Relaxed surfaces of Hg2ZnSe3 (Imm2)

Miller indices refer to the conventional cell with roughly a = 4.2 Å, b = 12.7 Å, c = 6.1 Å. A slab's termination, or an adsorbate's site, needn't be the most stable one. Unless it was free, the lattice is the bulk crystal's, which may come from another functional.

A (010) slab (4 Hg, 6 Se and 2 Zn atoms), relaxed in r2SCAN:
12
Lattice="4.2226 0 0 0 6.0428 0 0 0 24.6285" pbc="T T F"
Se 2.111 1.661 6.939
Hg 0 0.332 7.662
Zn 2.111 2.955 8.985
Se 0 4.273 9.203
Se 2.111 1.538 11.052
Hg 0 5.954 11.352
Hg 2.111 2.932 13.277
Se 0 4.56 13.577
Se 2.111 1.252 15.426
Zn 0 5.976 15.643
Hg 2.111 3.354 16.966
Se 0 4.682 17.689

A (100) slab (10 Hg, 15 Se and 5 Zn atoms), relaxed in r2SCAN:
30
Lattice="6.0428 0 0 0 12.7185 0 0 0 22.5853" pbc="T T F"
Se 4.657 1.947 6.82
Se 4.657 10.771 6.82
Se 4.36 6.359 7.043
Zn 5.769 0 7.646
Hg 5.707 4.207 7.562
Hg 5.707 8.512 7.562
Hg 3.187 2.082 9.012
Hg 3.187 10.636 9.012
Se 1.735 4.334 9.176
Zn 3.155 6.359 9.162
Se 1.735 8.385 9.176
Se 1.474 0 9.265
Zn 0.075 0 11.293
Se 4.672 1.991 11.293
Hg 0.09 4.23 11.293
Se 4.459 6.359 11.293
Hg 0.09 8.488 11.293
Se 4.672 10.728 11.293
Se 1.474 0 13.32
Se 1.735 4.334 13.409
Zn 3.155 6.359 13.423
Se 1.735 8.385 13.409
Hg 3.187 2.082 13.574
Hg 3.187 10.636 13.574
Zn 5.769 0 14.939
Hg 5.707 4.207 15.024
Hg 5.707 8.512 15.024
Se 4.36 6.359 15.542
Se 4.657 1.947 15.765
Se 4.657 10.771 15.765

A (130) slab (20 Hg, 30 Se and 10 Zn atoms), relaxed in r2SCAN:
60
Lattice="6.0428 0 0 0 17.9509 0 0 0 29.1768" pbc="T T F"
Hg 0.062 15.082 8.272
Se 4.505 4.573 8.396
Hg 0.035 8.953 8.359
Se 1.75 13.305 8.367
Zn 6.01 2.89 8.506
Se 1.874 7.351 8.561
Se 4.225 10.53 8.62
Se 4.432 16.848 8.584
Se 1.511 1.247 8.657
Hg 3.033 3.003 10.047
Hg 0.029 11.991 10.007
Hg 3.035 15.041 10.044
Hg 0.057 5.986 10.078
Zn 3.048 8.906 10.117
Zn 6.015 17.946 10.174
Se 1.609 10.372 11.484
Se 4.647 1.477 11.565
Se 4.398 7.442 11.607
Se 4.631 13.576 11.629
Se 1.317 16.428 11.608
Se 1.626 4.565 11.705
Hg 2.982 17.946 13.031
Zn 3.05 5.997 13.102
Hg 6.035 8.96 13.063
Hg 3.032 11.98 13.066
Zn 6.04 14.952 13.091
Hg 6.042 3.062 13.206
Se 1.624 7.411 14.512
Se 1.331 13.448 14.542
Se 4.639 16.406 14.476
Se 4.352 4.539 14.635
Se 1.618 1.58 14.701
Se 4.646 10.576 14.664
Hg 3.02 14.924 15.971
Hg 6.003 0.041 16.146
Zn 3.019 3.034 16.086
Hg 0.01 6.006 16.111
Hg 3.013 9.027 16.114
Zn 0.029 11.99 16.075
Se 1.609 4.411 17.548
Se 4.648 13.421 17.472
Se 4.339 1.558 17.569
Se 1.377 10.545 17.57
Se 1.625 16.509 17.612
Se 4.63 7.615 17.693
Zn 2.993 0.041 19.003
Hg 0.013 2.946 19.133
Zn 0.027 9.081 19.06
Hg 3.078 12.001 19.098
Hg 0.011 14.983 19.129
Hg 3.05 5.995 19.17
Se 4.533 16.74 20.52
Se 1.411 1.139 20.593
Se 1.204 7.457 20.557
Se 4.895 10.635 20.616
Zn 2.989 15.096 20.671
Se 4.771 4.681 20.81
Hg 3.057 9.034 20.818
Se 1.484 13.414 20.781
Hg 3.083 2.905 20.905

A (132) slab (10 Hg, 15 Se and 5 Zn atoms), relaxed in r2SCAN with the first 6 atoms held:
30
Lattice="7.3503 0 0 0.0581 10.3844 0 0 0 22.9112" pbc="T T F"
Se 4.983 4.389 11.322
Hg 7.344 10.341 11.422
Hg 2.501 3.418 11.477
Zn 4.919 6.874 11.456
Se 7.232 7.676 11.478
Se 2.486 0.752 11.589
Se 2.334 0.69 7.01
Se 0.114 7.994 6.992
Se 5.101 4.123 7.129
Hg 2.774 3.157 7.725
Hg 5.367 6.635 7.677
Zn 0.289 10.251 7.786
Hg 1.172 6.974 9.186
Hg 3.611 10.343 9.23
Se 6.086 0.987 9.266
Zn 6.105 3.473 9.261
Se 1.074 4.287 9.363
Se 3.737 7.687 9.466
Se 3.709 7.829 13.414
Se 5.93 0.79 13.562
Zn 3.69 10.308 13.634
Hg 5.974 3.468 13.687
Se 1.216 4.245 13.683
Hg 1.187 6.946 13.765
Zn 2.757 3.118 15.11
Hg 5.174 6.638 15.239
Hg 0.385 10.124 15.211
Se 2.643 0.795 15.689
Se 4.754 4.159 15.924
Se 0.067 7.678 16.044
